Relaxed surfaces of Sc2Se3 (Fddd)

Miller indices refer to the conventional cell with roughly a = 7.7 Å, b = 10.9 Å, c = 23.1 Å. A slab's termination, or an adsorbate's site, needn't be the most stable one. Unless it was free, the lattice is the bulk crystal's, which may come from another functional.

A (001) slab (16 Sc and 24 Se atoms), relaxed in r2SCAN+rVV10 with the first 26 atoms held:
40
Lattice="6.6324 0 0 -2.1926 6.2595 0 0 0 35.9353" pbc="T T F"
Se 1.69 0.013 11.24
Se 3.847 3.117 11.24
Sc 1.672 4.695 11.263
Sc 2.768 1.565 13.191
Se 0.593 3.143 13.213
Se 2.75 6.247 13.213
Se 1.669 0.016 15.097
Sc -0.548 1.565 15.075
Se 3.867 3.114 15.097
Sc 1.672 4.695 15.12
Se 4.976 0.034 16.981
Sc 2.768 1.565 17.004
Se 0.56 3.096 16.981
Sc -0.548 1.565 18.932
Se 1.66 0.034 18.954
Se 3.876 3.096 18.954
Se 4.985 0.016 20.838
Se 0.551 3.114 20.838
Sc -1.644 4.695 20.816
Sc 2.768 1.565 20.861
Sc -0.548 1.565 22.744
Se 3.91 3.143 22.722
Se -0.566 6.247 22.722
Se 5.006 0.013 24.695
Se 0.53 3.117 24.695
Sc -1.644 4.695 24.673
Se 3.757 3.23 7.415
Se -0.414 6.16 7.415
Sc 1.672 4.695 7.735
Sc 2.768 1.565 9.282
Sc -1.644 4.695 9.294
Se 5.009 0.029 9.391
Se 0.527 3.101 9.391
Se 1.693 0.029 26.545
Se 3.843 3.101 26.545
Sc 1.672 4.695 26.642
Sc -0.548 1.565 26.654
Sc -1.644 4.695 28.2
Se 0.441 3.23 28.52
Se 2.902 6.16 28.52

A (010) slab (24 Sc and 36 Se atoms), relaxed in r2SCAN+rVV10 with the first 20 atoms held:
60
Lattice="7.6742 0 0 -3.8371 11.4818 0 0 0 28.461" pbc="T T F"
Se 2.849 0.986 12.86
Se 6.744 0.986 12.896
Sc 4.796 2.848 12.878
Sc 0.959 2.893 12.878
Se -0.988 4.755 12.896
Se 2.906 4.755 12.86
Sc 4.796 6.705 12.878
Se -0.979 8.611 12.878
Se 2.897 8.611 12.878
Sc -2.878 10.518 12.878
Sc 6.715 0.964 15.583
Se 0.94 2.87 15.583
Se 4.816 2.87 15.583
Sc -0.959 4.777 15.583
Se 0.931 6.727 15.601
Se 4.825 6.727 15.565
Sc -0.959 8.634 15.583
Sc 2.878 8.589 15.583
Se -2.906 10.495 15.565
Se 0.988 10.495 15.601
Se 6.603 1.042 7.09
Se -0.848 4.699 7.09
Se 2.957 1.041 7.439
Se 2.798 4.7 7.439
Se -0.861 8.635 7.469
Se 2.78 8.588 7.469
Sc 0.851 2.793 7.609
Sc 4.905 2.948 7.609
Sc 0.897 6.716 7.624
Sc 1.022 10.507 7.624
Sc -0.976 8.602 10.115
Sc 2.895 8.62 10.115
Sc 2.871 0.942 10.159
Se 0.972 2.865 10.195
Se 4.784 2.876 10.195
Sc 2.884 4.799 10.159
Se 0.973 6.7 10.22
Se 4.774 6.712 10.181
Se -2.855 10.51 10.181
Se 0.946 10.523 10.22
Se 2.891 0.959 18.241
Se 2.864 4.782 18.241
Se 6.692 0.971 18.28
Sc 0.942 2.862 18.346
Sc 4.814 2.879 18.346
Se -0.936 4.77 18.28
Sc 0.953 6.683 18.302
Se -0.946 8.605 18.266
Se 2.865 8.617 18.266
Sc 0.966 10.54 18.302
Sc 2.816 0.975 20.837
Sc 2.94 4.766 20.837
Sc -1.068 8.534 20.852
Sc 2.986 8.689 20.852
Se 4.698 2.847 20.992
Se 1.057 2.894 20.992
Se 1.039 6.782 21.022
Se 0.88 10.44 21.022
Se 4.685 6.783 21.371
Se -2.766 10.44 21.371

A (103) slab (48 Sc and 72 Se atoms), relaxed in r2SCAN+rVV10 with the first 40 atoms held:
120
Lattice="10.8195 0 0 0 16.2586 0 0 0 28.5311" pbc="T T F"
Sc 1.352 1.339 12.916
Se 4.039 1.375 12.911
Se 1.352 4.03 12.924
Sc 9.467 4.028 12.895
Sc 4.057 4.06 12.927
Se 6.762 4.057 12.897
Sc 6.762 6.748 12.905
Se 9.449 6.712 12.91
Se 4.076 6.753 12.87
Se 1.371 9.504 12.911
Sc 4.057 9.468 12.916
Sc 1.352 12.189 12.927
Se 4.057 12.159 12.924
Sc 6.762 12.157 12.895
Se 9.467 12.187 12.897
Se 6.781 14.842 12.91
Se 1.334 14.882 12.87
Sc 9.467 14.878 12.905
Se 9.485 1.335 12.952
Se 6.744 9.464 12.952
Se 1.352 1.341 15.607
Sc 4.057 1.311 15.604
Se 6.762 1.313 15.634
Sc 9.467 1.343 15.636
Sc 1.352 4.032 15.615
Se 4.039 3.996 15.62
Se 9.485 4.036 15.579
Se 6.781 6.788 15.621
Sc 9.467 6.752 15.626
Sc 1.352 9.44 15.604
Se 9.467 9.443 15.634
Se 4.057 9.47 15.607
Sc 6.762 9.472 15.636
Se 1.371 12.125 15.62
Sc 4.057 12.161 15.615
Se 6.744 12.165 15.579
Sc 6.762 14.881 15.626
Se 9.449 14.917 15.621
Se 1.334 6.747 15.662
Se 4.076 14.876 15.662
Se 1.25 4.045 7.099
Se 4.16 12.174 7.099
Se 9.508 1.408 7.181
Se 6.721 9.537 7.181
Se 4.104 1.241 7.461
Se 6.857 3.93 7.494
Se 9.52 6.747 7.508
Se 4.004 6.904 7.488
Se 1.306 9.37 7.461
Se 9.373 12.06 7.494
Se 6.71 14.877 7.508
Se 1.406 15.033 7.488
Sc 1.315 1.422 7.637
Sc 9.493 3.985 7.626
Sc 4.095 9.551 7.637
Sc 6.736 12.114 7.626
Sc 6.901 1.346 7.657
Sc 1.404 6.654 7.684
Sc 9.329 9.475 7.657
Sc 4.006 14.783 7.684
Sc 4.09 6.748 10.125
Sc 1.319 14.878 10.125
Se 1.377 1.339 10.218
Se 6.768 1.324 10.243
Sc 4.071 1.353 10.186
Se 4.078 4.048 10.231
Sc 6.761 4.069 10.15
Se 9.478 4.08 10.235
Se 6.778 6.757 10.206
Sc 9.457 6.761 10.226
Sc 1.339 9.483 10.186
Se 4.033 9.469 10.218
Se 9.462 9.453 10.243
Se 1.332 12.177 10.231
Se 6.751 12.209 10.235
Sc 9.468 12.198 10.15
Sc 6.772 14.89 10.226
Se 9.451 14.887 10.206
Se 1.353 6.771 10.277
Se 4.057 14.901 10.277
Se 4.078 1.323 18.3
Se 9.478 1.291 18.296
Se 1.377 4.031 18.314
Sc 4.071 4.017 18.345
Se 6.768 4.047 18.288
Se 4.057 6.729 18.254
Sc 6.772 6.74 18.305
Se 9.451 6.743 18.325
Se 6.751 9.42 18.296
Se 1.332 9.452 18.3
Sc 1.339 12.147 18.345
Se 4.033 12.161 18.314
Se 9.462 12.176 18.288
Se 1.353 14.858 18.254
Se 6.778 14.872 18.325
Sc 9.457 14.869 18.305
Sc 6.761 1.302 18.381
Sc 1.319 6.752 18.406
Sc 9.468 9.431 18.381
Sc 4.09 14.881 18.406
Sc 4.006 6.846 20.848
Sc 1.404 14.975 20.848
Sc 9.493 1.386 20.905
Sc 1.315 3.949 20.894
Sc 6.901 4.025 20.874
Sc 6.736 9.515 20.905
Sc 4.095 12.078 20.894
Sc 9.329 12.154 20.874
Se 6.857 1.44 21.037
Se 1.406 6.596 21.043
Se 6.71 6.753 21.023
Se 9.373 9.57 21.037
Se 4.004 14.726 21.043
Se 9.52 14.882 21.023
Se 4.104 4.13 21.07
Se 1.306 12.259 21.07
Se 9.508 3.963 21.35
Se 6.721 12.092 21.35
Se 1.25 1.326 21.432
Se 4.16 9.455 21.432
